Relaxed structures: I4/mmm Ba2SnO4(001) on P42/mnm TiO2(100)

5 cells of Ba2SnO4(001) on 6 of TiO2(100), with [120] along [001]; the film is strained by −1.0% and −4.2% in the plane and +2.2% along its normal. The learned potential PET-MAD placed the film on the substrate, for up to three pairs of terminations. DFT then relaxed up to 6 Å on each side of the interface, with the rest of the substrate held and the rest of the film rigid, and the same atoms of each slab alone.

The interface (30 Ba, 156 O, 15 Sn and 48 Ti atoms), relaxed in r2SCAN+rVV10:
249
Lattice="8.8722 0 0 0 9.175 0 0 0 51.84" pbc="T T F"
O 2.956 1.715 6.717
O 5.913 1.715 6.717
O 8.87 1.715 6.717
O 2.956 6.302 6.717
O 5.913 6.302 6.717
O 8.87 6.302 6.717
Ti 1.475 2.211 7.692
Ti 4.433 2.211 7.692
Ti 7.39 2.211 7.692
Ti 1.475 6.798 7.692
Ti 4.433 6.798 7.692
Ti 7.39 6.798 7.692
O 0.003 3.413 8.474
O 2.96 3.413 8.474
O 5.918 3.413 8.474
O 0.003 8 8.474
O 2.96 8 8.474
O 5.918 8 8.474
O 1.48 1.005 9.061
O 4.437 1.005 9.061
O 7.394 1.005 9.061
O 1.48 5.592 9.061
O 4.437 5.592 9.061
O 7.394 5.592 9.061
Ti 2.948 4.555 9.934
Ti 5.905 4.555 9.934
Ti 8.863 4.555 9.934
Ti 2.948 9.142 9.934
Ti 5.905 9.142 9.934
Ti 8.863 9.142 9.934
O 1.478 3.74 10.829
O 4.436 3.74 10.829
O 7.393 3.74 10.829
O 1.478 8.327 10.829
O 4.436 8.327 10.829
O 7.393 8.327 10.829
O 0.001 1.45 11.343
O 2.958 1.45 11.343
O 5.915 1.45 11.343
O 0.001 6.037 11.343
O 2.958 6.037 11.343
O 5.915 6.037 11.343
Ti 1.479 2.294 12.248
Ti 4.436 2.294 12.248
Ti 7.394 2.294 12.248
Ti 1.479 6.881 12.248
Ti 4.436 6.881 12.248
Ti 7.394 6.881 12.248
O 0 3.192 13.146
O 2.957 3.192 13.146
O 5.915 3.192 13.146
O 0 7.779 13.146
O 2.957 7.779 13.146
O 5.915 7.779 13.146
O 1.479 0.898 13.643
O 4.436 0.898 13.643
O 7.394 0.898 13.643
O 1.479 5.485 13.643
O 4.436 5.485 13.643
O 7.394 5.485 13.643
Ti 0 0 14.541
Ti 2.957 0 14.541
Ti 5.915 0 14.541
Ti 0 4.588 14.541
Ti 2.957 4.588 14.541
Ti 5.915 4.588 14.541
O 1.479 3.689 15.439
O 4.436 3.689 15.439
O 7.394 3.689 15.439
O 1.479 8.277 15.439
O 4.436 8.277 15.439
O 7.394 8.277 15.439
O 0 1.396 15.937
O 2.957 1.396 15.937
O 5.915 1.396 15.937
O 0 5.983 15.937
O 2.957 5.983 15.937
O 5.915 5.983 15.937
Ti 1.479 2.294 16.835
Ti 4.436 2.294 16.835
Ti 7.394 2.294 16.835
Ti 1.479 6.881 16.835
Ti 4.436 6.881 16.835
Ti 7.394 6.881 16.835
O 0 3.192 17.733
O 2.957 3.192 17.733
O 5.915 3.192 17.733
O 0 7.779 17.733
O 2.957 7.779 17.733
O 5.915 7.779 17.733
O 1.479 0.898 18.231
O 4.436 0.898 18.231
O 7.394 0.898 18.231
O 1.479 5.485 18.231
O 4.436 5.485 18.231
O 7.394 5.485 18.231
Ti 0 0 19.129
Ti 2.957 0 19.129
Ti 5.915 0 19.129
Ti 0 4.588 19.129
Ti 2.957 4.588 19.129
Ti 5.915 4.588 19.129
O 4.434 3.733 20.039
O 7.396 3.728 20.043
O 1.476 8.316 20.04
O 4.439 8.324 20.041
O 1.478 3.732 20.051
O 7.393 8.316 20.053
O 5.921 1.435 20.55
O 2.951 6.028 20.544
O 0.006 1.433 20.57
O 2.946 1.437 20.558
O 5.933 6.026 20.559
O 8.862 6.015 20.571
Ti 1.481 2.293 21.44
Ti 4.434 2.264 21.433
Ti 7.394 2.27 21.431
Ti 1.475 6.854 21.436
Ti 4.438 6.863 21.413
Ti 7.396 6.872 21.448
O 0.001 3.305 22.337
O 2.968 3.301 22.343
O 5.899 3.298 22.309
O 0.002 7.894 22.322
O 2.963 7.885 22.318
O 5.914 7.882 22.353
O 4.43 5.688 22.847
O 1.496 1.116 22.926
O 4.45 1.09 22.88
O 7.382 1.113 22.912
O 1.473 5.695 22.907
O 7.392 5.698 22.958
Ti 5.913 4.517 23.651
Ti 8.845 4.497 23.717
Ti 2.955 4.559 23.666
Ti 0.022 9.117 23.676
Ti 2.951 9.104 23.66
Ti 5.934 9.107 23.699
O 7.357 3.909 24.646
O 1.483 4.033 24.696
O 4.432 4.172 24.721
O 1.488 8.56 24.668
O 7.433 8.626 24.693
O 4.43 8.685 24.72
O 1.074 1.145 27.427
Ba 7.296 2.086 27.449
O 8.2 4.849 27.436
O 2.872 6.601 27.438
Ba 0.202 7.592 27.408
Ba 3.768 0.169 27.482
O 4.655 2.905 27.471
Ba 1.993 3.861 27.47
Ba 5.508 5.697 27.473
O 6.393 8.473 27.473
O 8.19 0.208 29.499
Sn 1.087 1.127 29.499
O 5.532 1.122 29.547
O 2.86 2.041 29.536
O 0.193 2.963 29.486
Sn 4.643 2.95 29.525
O 6.418 3.88 29.48
O 3.769 4.795 29.502
Sn 8.192 4.808 29.502
O 1.097 5.707 29.532
Sn 2.861 6.625 29.505
O 7.296 6.632 29.514
O 4.635 7.545 29.515
O 1.972 8.462 29.477
Sn 6.416 8.465 29.523
Ba 3.746 0.202 31.507
Ba 7.309 2.047 31.503
Ba 1.975 3.877 31.504
Ba 5.528 5.711 31.506
Ba 0.206 7.549 31.499
O 1.084 1.121 31.605
O 4.647 2.972 31.619
O 8.184 4.787 31.607
O 2.865 6.635 31.609
O 6.419 8.458 31.62
O 3.751 0.206 34.177
O 7.3 2.041 34.177
O 1.977 3.876 34.177
O 5.525 5.711 34.177
O 0.202 7.546 34.177
Ba 1.091 1.125 34.276
Ba 4.64 2.96 34.276
Ba 8.189 4.795 34.276
Ba 2.866 6.63 34.276
Ba 6.414 8.465 34.276
Sn 3.751 0.206 36.282
O 8.187 0.206 36.282
O 5.525 1.124 36.282
O 2.863 2.041 36.282
Sn 7.3 2.041 36.282
O 0.202 2.959 36.282
Sn 1.977 3.876 36.282
O 6.412 3.876 36.282
O 3.751 4.794 36.282
O 1.089 5.711 36.282
Sn 5.526 5.711 36.282
O 7.3 6.629 36.282
Sn 0.202 7.546 36.282
O 4.638 7.546 36.282
O 1.977 8.464 36.282
Ba 1.091 1.125 38.287
Ba 4.639 2.96 38.287
Ba 8.188 4.795 38.287
Ba 2.865 6.63 38.287
Ba 6.414 8.465 38.287
O 3.75 0.206 38.389
O 7.299 2.041 38.389
O 1.976 3.876 38.389
O 5.525 5.711 38.389
O 0.202 7.546 38.389
O 1.09 1.126 40.95
O 4.638 2.961 40.95
O 8.187 4.796 40.95
O 2.864 6.631 40.95
O 6.413 8.466 40.95
Ba 3.751 0.206 41.051
Ba 7.3 2.041 41.051
Ba 1.976 3.876 41.051
Ba 5.525 5.711 41.051
Ba 0.202 7.546 41.051
O 8.187 0.207 43.048
O 2.864 2.042 43.048
O 6.413 3.877 43.048
O 1.089 5.712 43.048
O 4.638 7.547 43.048
Sn 1.089 1.124 43.053
O 5.524 1.124 43.056
O 0.201 2.959 43.056
Sn 4.638 2.959 43.053
O 3.75 4.794 43.056
Sn 8.187 4.794 43.053
Sn 2.864 6.629 43.053
O 7.299 6.629 43.056
O 1.976 8.464 43.056
Sn 6.413 8.464 43.053
Ba 3.754 0.206 45.058
O 1.088 1.123 45.123
Ba 7.303 2.041 45.058
O 4.637 2.958 45.123
Ba 1.979 3.876 45.058
O 8.185 4.793 45.123
Ba 5.528 5.711 45.058
O 2.862 6.628 45.123
Ba 0.205 7.546 45.058
O 6.411 8.463 45.123

The strained slab of I4/mmm Ba2SnO4(001) alone (30 Ba, 60 O and 15 Sn atoms), relaxed in r2SCAN+rVV10:
105
Lattice="8.8722 0 0 0 9.175 0 0 0 30.72" pbc="T T F"
O 1.092 1.12 6.515
O 4.642 2.957 6.515
O 8.189 4.79 6.515
O 2.868 6.627 6.515
O 6.416 8.461 6.516
Ba 3.755 0.205 6.593
Ba 7.304 2.041 6.593
Ba 1.981 3.876 6.593
Ba 5.53 5.71 6.593
Ba 0.207 7.547 6.593
O 8.191 0.204 8.592
Sn 1.093 1.122 8.585
O 5.529 1.122 8.584
O 2.867 2.039 8.59
O 0.206 2.957 8.583
Sn 4.642 2.957 8.585
O 6.416 3.874 8.593
O 3.754 4.792 8.584
Sn 8.191 4.792 8.585
O 1.093 5.709 8.59
Sn 2.867 6.627 8.585
O 7.304 6.627 8.584
O 4.642 7.544 8.592
O 1.98 8.462 8.585
Sn 6.416 8.462 8.585
Ba 3.755 0.205 10.594
Ba 7.303 2.039 10.594
Ba 1.98 3.874 10.594
Ba 5.529 5.71 10.593
Ba 0.206 7.544 10.593
O 1.093 1.123 10.687
O 4.641 2.956 10.687
O 8.191 4.792 10.687
O 2.867 6.626 10.687
O 6.416 8.462 10.687
O 3.753 0.203 13.255
O 7.302 2.038 13.255
O 1.979 3.873 13.255
O 5.528 5.708 13.255
O 0.204 7.543 13.255
Ba 1.093 1.122 13.354
Ba 4.642 2.957 13.354
Ba 8.191 4.792 13.354
Ba 2.868 6.627 13.354
Ba 6.417 8.462 13.354
Sn 3.753 0.204 15.36
O 8.189 0.204 15.36
O 5.528 1.122 15.36
O 2.865 2.039 15.36
Sn 7.302 2.039 15.36
O 0.204 2.957 15.36
Sn 1.979 3.874 15.36
O 6.414 3.874 15.36
O 3.753 4.792 15.36
O 1.091 5.709 15.36
Sn 5.528 5.709 15.36
O 7.302 6.627 15.36
Sn 0.204 7.544 15.36
O 4.64 7.544 15.36
O 1.979 8.462 15.36
Ba 1.093 1.122 17.365
Ba 4.642 2.957 17.365
Ba 8.19 4.792 17.365
Ba 2.867 6.627 17.365
Ba 6.416 8.462 17.365
O 3.752 0.203 17.466
O 7.301 2.038 17.466
O 1.978 3.873 17.466
O 5.527 5.708 17.466
O 0.204 7.543 17.466
O 1.092 1.124 20.028
O 4.641 2.959 20.028
O 8.19 4.794 20.028
O 2.866 6.629 20.028
O 6.415 8.464 20.028
Ba 3.753 0.203 20.129
Ba 7.302 2.038 20.129
Ba 1.978 3.873 20.129
Ba 5.527 5.708 20.129
Ba 0.204 7.543 20.129
O 8.189 0.205 22.126
Sn 1.091 1.122 22.131
O 5.527 1.122 22.133
O 2.866 2.04 22.126
O 0.203 2.957 22.133
Sn 4.64 2.957 22.131
O 6.415 3.875 22.126
O 3.752 4.792 22.133
Sn 8.189 4.792 22.131
O 1.091 5.71 22.126
Sn 2.866 6.627 22.131
O 7.301 6.627 22.133
O 4.64 7.545 22.126
O 1.978 8.462 22.133
Sn 6.415 8.462 22.131
Ba 3.756 0.204 24.136
Ba 7.305 2.039 24.136
Ba 1.982 3.873 24.136
Ba 5.53 5.708 24.136
Ba 0.207 7.543 24.136
O 1.09 1.12 24.201
O 4.639 2.955 24.201
O 8.188 4.79 24.201
O 2.864 6.625 24.201
O 6.413 8.46 24.201
